Relaxed crystal structures

NiPtPb2 (P-3m1), relaxed in r2SCAN:
{"group": "P-3m1", "cell": {"a": 4.229, "c": 5.287}, "sites": [["Ni", "1a", 0, 0, 0], ["Pt", "1b", 0, 0, 0.5], ["Pb", "2d", "1/3", "2/3", 0.2338]]}

NiPt3H2 (R-3m), relaxed in r2SCAN:
{"group": "R-3m", "cell": {"a": 2.773, "c": 27.6}, "sites": [["Ni", "3a", 0, 0, 0], ["Pt", "3b", 0, 0, 0.5], ["Pt", "6c", 0, 0, 0.2513], ["H", "6c", 0, 0, 0.3646]]}

NiPt3H2 (P-3m1), relaxed in r2SCAN:
{"group": "P-3m1", "cell": {"a": 2.745, "c": 9.682}, "sites": [["Ni", "1a", 0, 0, 0], ["Pt", "1b", 0, 0, 0.5], ["Pt", "2d", "1/3", "2/3", 0.2548], ["H", "2d", "1/3", "2/3", 0.0768]]}

Li2NiPt3 (P-62m), relaxed in r2SCAN:
{"group": "P-62m", "cell": {"a": 4.722, "c": 4.214}, "sites": [["Ni", "1a", 0, 0, 0], ["Li", "2c", "1/3", "2/3", 0], ["Pt", "3g", 0.3305, 0, 0.5]]}

Li2NiIr2Zn (Amm2), relaxed in r2SCAN:
{"group": "Amm2", "cell": {"a": 4.199, "b": 2.64, "c": 13.595}, "sites": [["Ni", "2a", 0, 0, 0], ["Ir", "2a", 0, 0, 0.3313], ["Ir", "2a", 0, 0, 0.6654], ["Li", "2b", 0.5, 0, 0.1117], ["Zn", "2b", 0.5, 0, 0.4458], ["Li", "2b", 0.5, 0, 0.7766]]}

Li2NiOsIr4 (Pmm2), relaxed in r2SCAN:
{"group": "Pmm2", "cell": {"a": 8.427, "b": 2.671, "c": 4.682}, "sites": [["Ir", "2e", 0.2397, 0, 0], ["Ir", "2f", 0.2589, 0.5, 0.5182], ["Li", "1a", 0, 0, 0.3418], ["Ni", "1b", 0, 0.5, 0.8289], ["Os", "1c", 0.5, 0, 0.3249], ["Li", "1d", 0.5, 0.5, 0.8443]]}

Li3NiIr5Zn (Amm2), relaxed in r2SCAN:
{"group": "Amm2", "cell": {"a": 4.28, "b": 2.657, "c": 22.977}, "sites": [["Ni", "2a", 0, 0, 0], ["Ir", "2a", 0, 0, 0.1992], ["Ir", "2a", 0, 0, 0.4001], ["Ir", "2a", 0, 0, 0.5942], ["Ir", "2a", 0, 0, 0.8028], ["Li", "2b", 0.5, 0, 0.0651], ["Li", "2b", 0.5, 0, 0.2637], ["Zn", "2b", 0.5, 0, 0.4665], ["Ir", "2b", 0.5, 0, 0.6614], ["Li", "2b", 0.5, 0, 0.8655]]}

Li3NiIr5Zn (Cm), relaxed in r2SCAN:
{"group": "Cm", "cell": {"a": 9.721, "b": 2.665, "c": 10.198, "beta": 92.28}, "sites": [["Ni", "2a", 0, 0, 0], ["Ir", "2a", 0.8319, 0, 0.4042], ["Ir", "2a", 0.6138, 0, 0.8159], ["Ir", "2a", 0.2104, 0, 0.6065], ["Ir", "2a", 0.3967, 0, 0.1965], ["Zn", "2a", 0.2782, 0, 0.9716], ["Ir", "2a", 0.4794, 0, 0.5824], ["Li", "2a", 0.6621, 0, 0.1626], ["Li", "2a", 0.8793, 0, 0.7715], ["Li", "2a", 0.0898, 0, 0.3775]]}

Li3NiIr5Zn (Cm), relaxed in PBEsol:
{"group": "Cm", "cell": {"a": 9.762, "b": 2.66, "c": 10.059, "beta": 92.53}, "sites": [["Zn", "2a", 0.4, 0, 0.2], ["Ir", "2a", 0.8067, 0, 0.4001], ["Ir", "2a", 0.5929, 0, 0.8086], ["Ir", "2a", 0.1953, 0, 0.5982], ["Ir", "2a", 0.0271, 0, 0.0158], ["Li", "2a", 0.283, 0, 0.974], ["Ir", "2a", 0.4622, 0, 0.5761], ["Ni", "2a", 0.6718, 0, 0.1798], ["Li", "2a", 0.8607, 0, 0.7688], ["Li", "2a", 0.0691, 0, 0.371]]}

Li3NiIr5Zn (Cm), relaxed in PBEsol:
{"group": "Cm", "cell": {"a": 9.675, "b": 2.653, "c": 10.181, "beta": 92.24}, "sites": [["Ni", "2a", 0.805, 0, 0.4], ["Zn", "2a", 0.0718, 0, 0.3701], ["Ir", "2a", 0.195, 0, 0.5952], ["Ir", "2a", 0.4581, 0, 0.5691], ["Ir", "2a", 0.5871, 0, 0.7964], ["Li", "2a", 0.8566, 0, 0.7646], ["Ir", "2a", 0.0041, 0, 0.0015], ["Li", "2a", 0.2692, 0, 0.9663], ["Ir", "2a", 0.4147, 0, 0.2031], ["Li", "2a", 0.6788, 0, 0.1709]]}

Li3NiIr5Zn (Cm), relaxed in PBEsol:
{"group": "Cm", "cell": {"a": 9.708, "b": 2.646, "c": 10.316, "beta": 94.61}, "sites": [["Ni", "2a", 0.4, 0, 0.2], ["Ir", "2a", 0.8204, 0, 0.3902], ["Ir", "2a", 0.6403, 0, 0.7946], ["Ir", "2a", 0.2146, 0, 0.5904], ["Li", "2a", -0.0025, 0, -0.0036], ["Ir", "2a", 0.26, 0, 0.9831], ["Ir", "2a", 0.4792, 0, 0.5669], ["Zn", "2a", 0.6641, 0, 0.1735], ["Li", "2a", 0.8972, 0, 0.767], ["Li", "2a", 0.0781, 0, 0.369]]}

Li3NiIr5Zn (P1), relaxed in r2SCAN:
{"group": "P1", "cell": {"a": 5.063, "b": 5.347, "c": 10.115, "alpha": 90.29, "beta": 92.6, "gamma": 74.91}, "sites": [["Ni", "1a", 0.8, 0.8, 0.2], ["Zn", "1a", 0.8238, 0.2863, 0.2032], ["Zn", "1a", 0.3493, 0.669, 0.1857], ["Ni", "1a", 0.3613, 0.1573, 0.1786], ["Ir", "1a", 0.6333, 0.5865, 0.4011], ["Ir", "1a", 0.6281, 0.0829, 0.4], ["Ir", "1a", 0.1986, 0.6955, 0.813], ["Ir", "1a", 0.1931, 0.1984, 0.8089], ["Ir", "1a", 0.4044, 0.8947, 0.5997], ["Ir", "1a", 0.4024, 0.3939, 0.6006], ["Ir", "1a", 0.0543, 0.9808, 0.0152], ["Ir", "1a", 0.0567, 0.4851, 0.0181], ["Ir", "1a", 0.938, 0.7609, 0.5788], ["Ir", "1a", 0.9342, 0.2599, 0.5772], ["Li", "1a", 0.5711, 0.8597, 0.978], ["Li", "1a", 0.5757, 0.3509, 0.9735], ["Li", "1a", 0.7324, 0.5645, 0.7691], ["Li", "1a", 0.7311, 0.0616, 0.769], ["Li", "1a", 0.1471, 0.9595, 0.377], ["Li", "1a", 0.1524, 0.4574, 0.375]]}

Li2NiIr2Zn (Cm), relaxed in r2SCAN:
{"group": "Cm", "cell": {"a": 9.674, "b": 2.651, "c": 6.28, "beta": 106.21}, "sites": [["Zn", "2a", 0, 0, 0], ["Ir", "2a", 0.6694, 0, 0.3378], ["Ir", "2a", 0.3083, 0, 0.6838], ["Ni", "2a", 0.7196, 0, 0.9597], ["Li", "2a", 0.3849, 0, 0.2701], ["Li", "2a", 0.0374, 0, 0.6169]]}

Hf4NiPt3 (Pmm2), relaxed in r2SCAN:
{"group": "Pmm2", "cell": {"a": 4.233, "b": 3.352, "c": 10.186}, "sites": [["Hf", "1a", 0, 0, 0.142], ["Hf", "1b", 0, 0.5, 0.6374], ["Hf", "1c", 0.5, 0, 0.8479], ["Hf", "1d", 0.5, 0.5, 0.3625], ["Pt", "1a", 0, 0, 0.415], ["Ni", "1c", 0.5, 0, 0.5882], ["Pt", "1b", 0, 0.5, 0.9047], ["Pt", "1d", 0.5, 0.5, 0.0923]]}
